Relaxed surfaces of Mn17As6O32 (P-1)

Miller indices refer to the conventional cell with roughly a = 10.8 Å, b = 6.2 Å, c = 10.2 Å, alpha = 90.0°, beta = 69.5°, gamma = 90.0°. A slab's termination, or an adsorbate's site, needn't be the most stable one. Unless it was free, the lattice is the bulk crystal's, which may come from another functional.

A (001) slab with H added as an adsorbate (12 As, 1 H, 34 Mn and 64 O atoms, net moment 1 μB), relaxed in r2SCAN with the first 55 atoms held:
111
Lattice="6.2353 0 0 0.2639 10.9277 0 0 0 31.7307" pbc="T T F"
As 1.619 2.6 5.709
As 4.765 8.041 5.759
O 3 1.783 6.541
O 1.664 4.179 6.534
O 4.737 4.737 6.525
O 4.88 9.643 6.545
O 1.864 10.224 6.521
O 0.212 1.797 6.554
O 6.159 7.229 6.612
O 3.379 7.309 6.632
Mn 4.71 2.792 7.139
Mn 1.628 8.242 7.249
Mn 0.074 0.014 7.322
Mn 3.156 5.392 7.296
Mn 3.444 10.884 7.263
Mn 6.269 5.456 7.385
O 1.669 6.086 8.325
O 4.714 0.713 8.359
O 0.536 9.497 8.728
O 6.025 3.842 8.808
O 3.154 9.356 8.831
O 1.61 0.76 8.913
O 3.367 3.728 8.87
O 4.56 6.02 8.86
Mn 3.333 7.388 9.837
Mn 4.996 9.908 9.831
Mn 0.062 1.894 9.851
Mn 3.142 1.855 9.857
As 4.672 4.542 9.882
Mn 1.551 4.698 9.935
As 1.846 10.105 9.882
O 4.701 2.934 10.9
O 1.844 8.61 10.915
O 0.489 10.845 10.943
O 5.969 5.187 11.007
O 3.367 5.267 11.003
O 3.153 10.875 10.969
O 1.563 2.757 11.19
O 4.756 8.274 11.211
Mn 4.825 6.436 12.289
Mn 6.43 9.047 12.251
Mn 1.538 0.942 12.426
Mn 3.138 3.651 12.444
Mn 6.261 3.639 12.462
Mn 3.322 9.148 12.461
O 0.292 7.213 13.313
O 3.069 7.171 13.32
O 4.926 10.249 13.35
O 3.272 1.747 13.375
O 6.049 1.745 13.363
O 1.6 4.774 13.356
O 1.727 10.037 13.624
O 4.707 4.572 13.653
As 4.665 0.921 13.878
As 1.67 6.391 13.851
As 1.719 10.044 15.349
As 4.711 4.575 15.375
O 4.656 0.933 15.601
O 1.66 6.402 15.577
O 3.113 9.22 15.848
O 1.47 0.72 15.872
O 3.315 3.797 15.912
O 6.095 3.762 15.91
O 4.758 6.195 15.862
O 0.33 9.229 15.869
Mn 6.305 7.337 16.743
Mn 3.064 1.829 16.78
Mn 3.242 7.315 16.793
Mn 4.837 10.035 16.806
Mn 1.555 4.539 16.931
Mn 6.231 1.908 16.955
O 1.649 2.732 18.034
O 4.793 8.217 18.059
O 0.349 5.813 18.207
O 3.25 0.12 18.251
O 5.915 0.115 18.277
O 4.606 2.358 18.276
O 2.951 5.666 18.261
O 1.728 8.041 18.292
As 4.571 0.874 19.337
As 1.642 6.482 19.299
Mn 1.439 1.139 19.415
Mn 3.322 3.675 19.361
Mn 4.805 6.366 19.441
Mn 3.239 9.134 19.396
Mn 6.357 9.136 19.36
H 0.833 4.309 19.935
O 1.565 4.837 20.298
O 4.778 10.225 20.309
O 3.28 1.653 20.377
O 2.953 7.109 20.389
O 0.364 7.226 20.366
O 5.883 1.481 20.485
O 4.534 4.733 20.789
O 1.703 10.25 20.816
Mn 6.079 0.035 21.902
Mn 2.97 0.067 21.943
Mn 4.7 2.734 21.979
Mn 3.252 5.515 22.073
Mn 1.676 8.147 22.082
Mn 6.306 5.533 22.158
O 2.93 3.664 22.637
O 3.417 9.159 22.629
O 4.545 0.733 22.694
O 1.536 1.253 22.679
O 4.744 6.798 22.672
O 6.191 9.177 22.662
O 0.169 3.581 22.758
O 1.818 6.298 22.842
As 1.579 2.831 23.536
As 4.777 8.388 23.502

A (001) slab with H added as an adsorbate (12 As, 1 H, 34 Mn and 64 O atoms, net moment 1 μB), relaxed in r2SCAN with the first 55 atoms held:
111
Lattice="6.2353 0 0 0.2639 10.9277 0 0 0 31.7307" pbc="T T F"
As 1.619 2.6 5.709
As 4.765 8.041 5.759
O 3 1.783 6.541
O 1.664 4.179 6.534
O 4.737 4.737 6.525
O 4.88 9.643 6.545
O 1.864 10.224 6.521
O 0.212 1.797 6.554
O 6.159 7.229 6.612
O 3.379 7.309 6.632
Mn 4.71 2.792 7.139
Mn 1.628 8.242 7.249
Mn 0.074 0.014 7.322
Mn 3.156 5.392 7.296
Mn 3.444 10.884 7.263
Mn 6.269 5.456 7.385
O 1.669 6.086 8.325
O 4.714 0.713 8.359
O 0.536 9.497 8.728
O 6.025 3.842 8.808
O 3.154 9.356 8.831
O 1.61 0.76 8.913
O 3.367 3.728 8.87
O 4.56 6.02 8.86
Mn 3.333 7.388 9.837
Mn 4.996 9.908 9.831
Mn 0.062 1.894 9.851
Mn 3.142 1.855 9.857
As 4.672 4.542 9.882
Mn 1.551 4.698 9.935
As 1.846 10.105 9.882
O 4.701 2.934 10.9
O 1.844 8.61 10.915
O 0.489 10.845 10.943
O 5.969 5.187 11.007
O 3.367 5.267 11.003
O 3.153 10.875 10.969
O 1.563 2.757 11.19
O 4.756 8.274 11.211
Mn 4.825 6.436 12.289
Mn 6.43 9.047 12.251
Mn 1.538 0.942 12.426
Mn 3.138 3.651 12.444
Mn 6.261 3.639 12.462
Mn 3.322 9.148 12.461
O 0.292 7.213 13.313
O 3.069 7.171 13.32
O 4.926 10.249 13.35
O 3.272 1.747 13.375
O 6.049 1.745 13.363
O 1.6 4.774 13.356
O 1.727 10.037 13.624
O 4.707 4.572 13.653
As 4.665 0.921 13.878
As 1.67 6.391 13.851
As 1.717 10.05 15.349
As 4.708 4.571 15.378
O 4.651 0.935 15.603
O 1.667 6.39 15.575
O 3.112 9.224 15.844
O 1.458 0.722 15.882
O 3.307 3.797 15.915
O 6.089 3.755 15.919
O 4.776 6.188 15.876
O 0.332 9.226 15.862
Mn 3.06 1.829 16.786
Mn 3.236 7.309 16.772
Mn 6.351 7.324 16.754
Mn 4.844 10.037 16.781
Mn 6.2 1.917 16.982
Mn 1.546 4.531 16.963
O 1.635 2.708 18.039
O 4.811 8.21 18.019
O 0.389 5.788 18.248
O 3.232 0.1 18.252
O 5.898 0.112 18.298
O 4.563 2.345 18.306
O 2.985 5.678 18.257
O 1.704 8.024 18.263
Mn 4.825 6.315 19.311
As 1.693 6.457 19.347
Mn 3.24 9.127 19.3
Mn 6.329 9.106 19.318
As 4.533 0.866 19.351
Mn 1.386 1.116 19.429
Mn 3.114 3.636 19.412
O 3.01 7.271 20.343
O 4.743 10.207 20.321
O 3.231 1.62 20.398
O 0.377 7.246 20.38
O 5.841 1.449 20.522
O 1.753 5.023 20.458
O 4.515 4.738 20.728
O 1.665 10.23 20.86
Mn 6.3 5.368 21.799
Mn 2.945 0.017 21.947
Mn 3.268 5.487 21.896
Mn 1.644 8.224 21.934
Mn 6.294 10.911 21.909
Mn 4.689 2.646 22.034
O 2.95 3.603 22.647
O 4.733 6.66 22.626
O 4.504 0.673 22.726
O 1.524 1.184 22.716
O 0.178 3.539 22.73
O 3.392 9.093 22.668
O 6.149 9.112 22.675
O 1.808 6.314 22.904
As 1.584 2.785 23.52
As 4.753 8.263 23.465
H 1.867 6.236 23.862

A (001) slab (12 As, 34 Mn and 64 O atoms), relaxed in r2SCAN with the first 55 atoms held:
110
Lattice="6.2353 0 0 0.2639 10.9277 0 0 0 31.7307" pbc="T T F"
As 1.619 2.6 5.709
As 4.765 8.041 5.759
O 3 1.783 6.541
O 1.664 4.179 6.534
O 4.737 4.737 6.525
O 4.88 9.643 6.545
O 1.864 10.224 6.521
O 0.212 1.797 6.554
O 6.159 7.229 6.612
O 3.379 7.309 6.632
Mn 4.71 2.792 7.139
Mn 1.628 8.242 7.249
Mn 0.074 0.014 7.322
Mn 3.156 5.392 7.296
Mn 3.444 10.884 7.263
Mn 6.269 5.456 7.385
O 1.669 6.086 8.325
O 4.714 0.713 8.359
O 0.536 9.497 8.728
O 6.025 3.842 8.808
O 3.154 9.356 8.831
O 1.61 0.76 8.913
O 3.367 3.728 8.87
O 4.56 6.02 8.86
Mn 3.333 7.388 9.837
Mn 4.996 9.908 9.831
Mn 0.062 1.894 9.851
Mn 3.142 1.855 9.857
As 4.672 4.542 9.882
Mn 1.551 4.698 9.935
As 1.846 10.105 9.882
O 4.701 2.934 10.9
O 1.844 8.61 10.915
O 0.489 10.845 10.943
O 5.969 5.187 11.007
O 3.367 5.267 11.003
O 3.153 10.875 10.969
O 1.563 2.757 11.19
O 4.756 8.274 11.211
Mn 4.825 6.436 12.289
Mn 6.43 9.047 12.251
Mn 1.538 0.942 12.426
Mn 3.138 3.651 12.444
Mn 6.261 3.639 12.462
Mn 3.322 9.148 12.461
O 0.292 7.213 13.313
O 3.069 7.171 13.32
O 4.926 10.249 13.35
O 3.272 1.747 13.375
O 6.049 1.745 13.363
O 1.6 4.774 13.356
O 1.727 10.037 13.624
O 4.707 4.572 13.653
As 4.665 0.921 13.878
As 1.67 6.391 13.851
As 1.712 10.046 15.349
As 4.708 4.577 15.377
O 4.65 0.93 15.603
O 1.669 6.396 15.575
O 1.452 0.719 15.878
O 3.308 3.797 15.908
O 6.086 3.755 15.914
O 4.778 6.194 15.872
O 0.328 9.223 15.864
O 3.105 9.22 15.853
Mn 3.056 1.82 16.767
Mn 3.239 7.317 16.783
Mn 6.351 7.329 16.764
Mn 4.839 10.026 16.802
Mn 1.554 4.532 16.939
Mn 6.183 1.922 16.976
O 1.621 2.693 18.016
O 4.814 8.21 18.038
O 3.01 5.702 18.223
O 0.408 5.78 18.22
O 3.226 0.091 18.258
O 5.891 0.123 18.286
O 4.532 2.357 18.311
O 1.676 8.035 18.329
As 4.533 0.864 19.346
Mn 4.828 6.259 19.287
As 1.707 6.426 19.346
Mn 1.383 1.048 19.388
Mn 3.033 3.571 19.397
Mn 3.235 9.112 19.37
Mn 6.31 9.068 19.378
O 4.767 10.21 20.317
O 3.222 1.612 20.394
O 1.817 4.948 20.367
O 0.353 7.127 20.419
O 3.014 7.238 20.357
O 5.843 1.472 20.499
O 4.714 4.884 20.905
O 1.667 10.256 20.872
Mn 6.347 5.515 21.844
Mn 6.04 0.028 21.907
Mn 3.226 5.579 21.932
Mn 2.935 0.086 21.965
Mn 4.758 2.728 21.978
Mn 1.671 8.179 22.089
O 0.227 3.74 22.614
O 3.007 3.662 22.596
O 4.514 0.747 22.707
O 1.502 1.326 22.686
O 1.644 6.233 22.702
O 4.72 6.791 22.694
O 3.382 9.185 22.685
O 6.169 9.174 22.675
As 1.619 2.93 23.469
As 4.762 8.37 23.519

A (001) slab (12 As, 34 Mn and 64 O atoms), relaxed in HSE06+D4 with the first 55 atoms held:
110
Lattice="6.2353 0 0 0.2639 10.9277 0 0 0 31.7307" pbc="T T F"
As 1.619 2.6 5.709
As 4.765 8.041 5.759
O 3 1.783 6.541
O 1.664 4.179 6.534
O 4.737 4.737 6.525
O 4.88 9.643 6.545
O 1.864 10.224 6.521
O 0.212 1.797 6.554
O 6.159 7.229 6.612
O 3.379 7.309 6.632
Mn 4.71 2.792 7.139
Mn 1.628 8.242 7.249
Mn 0.074 0.014 7.322
Mn 3.156 5.392 7.296
Mn 3.444 10.884 7.263
Mn 6.269 5.456 7.385
O 1.669 6.086 8.325
O 4.714 0.713 8.359
O 0.536 9.497 8.728
O 6.025 3.842 8.808
O 3.154 9.356 8.831
O 1.61 0.76 8.913
O 3.367 3.728 8.87
O 4.56 6.02 8.86
Mn 3.333 7.388 9.837
Mn 4.996 9.908 9.831
Mn 0.062 1.894 9.851
Mn 3.142 1.855 9.857
As 4.672 4.542 9.882
Mn 1.551 4.698 9.935
As 1.846 10.105 9.882
O 4.701 2.934 10.9
O 1.844 8.61 10.915
O 0.489 10.845 10.943
O 5.969 5.187 11.007
O 3.367 5.267 11.003
O 3.153 10.875 10.969
O 1.563 2.757 11.19
O 4.756 8.274 11.211
Mn 4.825 6.436 12.289
Mn 6.43 9.047 12.251
Mn 1.538 0.942 12.426
Mn 3.138 3.651 12.444
Mn 6.261 3.639 12.462
Mn 3.322 9.148 12.461
O 0.292 7.213 13.313
O 3.069 7.171 13.32
O 4.926 10.249 13.35
O 3.272 1.747 13.375
O 6.049 1.745 13.363
O 1.6 4.774 13.356
O 1.727 10.037 13.624
O 4.707 4.572 13.653
As 4.665 0.921 13.878
As 1.67 6.391 13.851
As 1.717 10.046 15.331
As 4.709 4.577 15.358
O 4.651 0.929 15.583
O 1.671 6.396 15.554
O 1.451 0.709 15.845
O 4.78 6.185 15.838
O 0.342 9.227 15.835
O 3.103 9.226 15.819
O 3.319 3.801 15.878
O 6.08 3.759 15.879
Mn 3.05 1.82 16.728
Mn 3.246 7.319 16.739
Mn 6.351 7.331 16.72
Mn 4.844 10.024 16.76
Mn 6.18 1.927 16.938
Mn 1.553 4.528 16.901
O 1.624 2.692 17.978
O 4.819 8.209 17.994
O 3.24 0.091 18.209
O 5.888 0.124 18.239
O 3.008 5.707 18.173
O 0.418 5.788 18.169
O 4.539 2.346 18.276
O 1.679 8.024 18.286
Mn 4.831 6.272 19.226
As 4.536 0.851 19.283
Mn 1.385 1.058 19.346
As 1.712 6.423 19.28
Mn 3.244 9.105 19.32
Mn 6.324 9.066 19.326
Mn 3.053 3.569 19.352
O 4.779 10.211 20.246
O 3.236 1.584 20.334
O 1.816 4.949 20.285
O 3.005 7.223 20.293
O 5.834 1.455 20.437
O 0.366 7.104 20.359
O 4.728 4.885 20.835
O 1.67 10.261 20.8
Mn 0.143 5.501 21.74
Mn 6.031 0.018 21.817
Mn 3.237 5.574 21.846
Mn 2.945 0.085 21.876
Mn 4.774 2.732 21.891
Mn 1.67 8.176 22.014
O 3.006 3.664 22.482
O 0.244 3.753 22.527
O 4.512 0.724 22.624
O 1.508 1.339 22.588
O 1.657 6.206 22.612
O 4.706 6.809 22.601
O 3.39 9.202 22.593
O 6.164 9.177 22.582
As 1.633 2.934 23.362
As 4.758 8.377 23.417

A (001) slab with H added as an adsorbate (12 As, 1 H, 34 Mn and 64 O atoms, net moment 1 μB), relaxed in HSE06+D4 with the first 55 atoms held:
111
Lattice="6.2353 0 0 0.2639 10.9277 0 0 0 31.7307" pbc="T T F"
As 1.619 2.6 5.709
As 4.765 8.041 5.759
O 3 1.783 6.541
O 1.664 4.179 6.534
O 4.737 4.737 6.525
O 4.88 9.643 6.545
O 1.864 10.224 6.521
O 0.212 1.797 6.554
O 6.159 7.229 6.612
O 3.379 7.309 6.632
Mn 4.71 2.792 7.139
Mn 1.628 8.242 7.249
Mn 0.074 0.014 7.322
Mn 3.156 5.392 7.296
Mn 3.444 10.884 7.263
Mn 6.269 5.456 7.385
O 1.669 6.086 8.325
O 4.714 0.713 8.359
O 0.536 9.497 8.728
O 6.025 3.842 8.808
O 3.154 9.356 8.831
O 1.61 0.76 8.913
O 3.367 3.728 8.87
O 4.56 6.02 8.86
Mn 3.333 7.388 9.837
Mn 4.996 9.908 9.831
Mn 0.062 1.894 9.851
Mn 3.142 1.855 9.857
As 4.672 4.542 9.882
Mn 1.551 4.698 9.935
As 1.846 10.105 9.882
O 4.701 2.934 10.9
O 1.844 8.61 10.915
O 0.489 10.845 10.943
O 5.969 5.187 11.007
O 3.367 5.267 11.003
O 3.153 10.875 10.969
O 1.563 2.757 11.19
O 4.756 8.274 11.211
Mn 4.825 6.436 12.289
Mn 6.43 9.047 12.251
Mn 1.538 0.942 12.426
Mn 3.138 3.651 12.444
Mn 6.261 3.639 12.462
Mn 3.322 9.148 12.461
O 0.292 7.213 13.313
O 3.069 7.171 13.32
O 4.926 10.249 13.35
O 3.272 1.747 13.375
O 6.049 1.745 13.363
O 1.6 4.774 13.356
O 1.727 10.037 13.624
O 4.707 4.572 13.653
As 4.665 0.921 13.878
As 1.67 6.391 13.851
As 1.719 10.05 15.33
As 4.709 4.571 15.36
O 4.654 0.935 15.582
O 1.669 6.39 15.554
O 1.457 0.713 15.849
O 4.777 6.178 15.843
O 0.343 9.232 15.83
O 3.107 9.229 15.81
O 3.317 3.802 15.884
O 6.083 3.759 15.883
Mn 3.055 1.83 16.746
Mn 3.241 7.31 16.729
Mn 6.349 7.325 16.71
Mn 4.846 10.034 16.738
Mn 6.198 1.922 16.943
Mn 1.544 4.531 16.926
O 1.634 2.708 18.001
O 4.814 8.212 17.97
O 3.246 0.101 18.2
O 2.979 5.69 18.205
O 0.398 5.79 18.204
O 1.702 8.018 18.214
O 5.896 0.116 18.252
O 4.567 2.335 18.268
Mn 3.241 9.126 19.245
As 4.538 0.856 19.287
Mn 4.827 6.319 19.253
As 1.695 6.462 19.283
Mn 6.335 9.101 19.261
Mn 1.39 1.114 19.384
Mn 3.117 3.63 19.363
O 3.245 1.597 20.334
O 0.39 7.235 20.31
O 3.002 7.266 20.274
O 4.75 10.211 20.251
O 1.768 5.034 20.388
O 5.834 1.43 20.461
O 4.515 4.734 20.664
O 1.673 10.227 20.784
Mn 6.32 5.355 21.726
Mn 3.27 5.488 21.806
Mn 6.287 10.899 21.817
Mn 2.954 0.009 21.861
Mn 1.656 8.214 21.861
Mn 4.694 2.646 21.95
O 4.728 6.665 22.526
O 4.504 0.645 22.643
O 1.535 1.176 22.617
O 2.943 3.596 22.556
O 3.408 9.093 22.573
O 6.148 9.11 22.574
O 0.191 3.523 22.651
O 1.833 6.304 22.831
As 1.595 2.77 23.422
As 4.759 8.26 23.357
H 1.903 6.221 23.784
